Relaxed crystal structures

Sc6CP2 (P21/c), relaxed in PBEsol:
{"group": "P2_1/c", "cell": {"a": 5.649, "b": 6.837, "c": 9.991, "beta": 123.24}, "sites": [["Sc", "4e", 0.1325, 0.0318, 0.2534], ["Sc", "4e", 0.1957, 0.6967, 0.052], ["Sc", "4e", 0.3827, 0.1659, 0.0531], ["C", "2a", 0, 0, 0], ["P", "4e", 0.3096, 0.1141, 0.7459]]}
